Relaxed structures from a DFT study of the gas-phase protolysis Ga(CH3)3 + N2H4 → Ga(NH2NH)(CH3)2 + CH4

They can include metastable forms and fragments. Learned potentials proposed many of the starting structures.

A free molecule (2 C, 1 Ga, 9 H and 2 N atoms, singlet), relaxed in ωB97X-D3(BJ):
14
pbc="F F F"
Ga -0.057 -0.401 0.077
C -1.351 -1.655 0.866
H -0.896 -2.201 1.709
H -2.251 -1.142 1.237
H -1.667 -2.41 0.127
C 1.686 -0.822 -0.705
H 1.578 -1.501 -1.566
H 2.185 0.099 -1.043
H 2.334 -1.328 0.029
N -0.576 1.357 0.099
H -1.457 1.678 0.48
N 0.244 2.386 -0.429
H 0.466 3.064 0.293
H -0.24 2.876 -1.175

The reactants' complex (3 C, 1 Ga, 13 H and 2 N atoms, singlet), relaxed in ωB97X-D3(BJ):
19
pbc="F F F"
Ga -0.376 -0.46 0.214
C 0.268 -2.036 -0.807
H 1.364 -2.026 -0.921
H -0.178 -2.091 -1.814
H 0.004 -2.973 -0.288
C -2.293 0.064 0.057
H -2.934 -0.662 0.585
H -2.5 1.053 0.502
H -2.637 0.084 -0.991
C 0.545 -0.004 1.927
H 1.618 -0.263 1.938
H 0.445 1.062 2.197
H 0.082 -0.575 2.749
N 1.839 1.352 -0.786
H 2.023 1.126 0.185
H 2.094 2.32 -0.95
N 0.446 1.151 -1.009
H -0.116 1.974 -0.803
H 0.308 0.903 -1.983
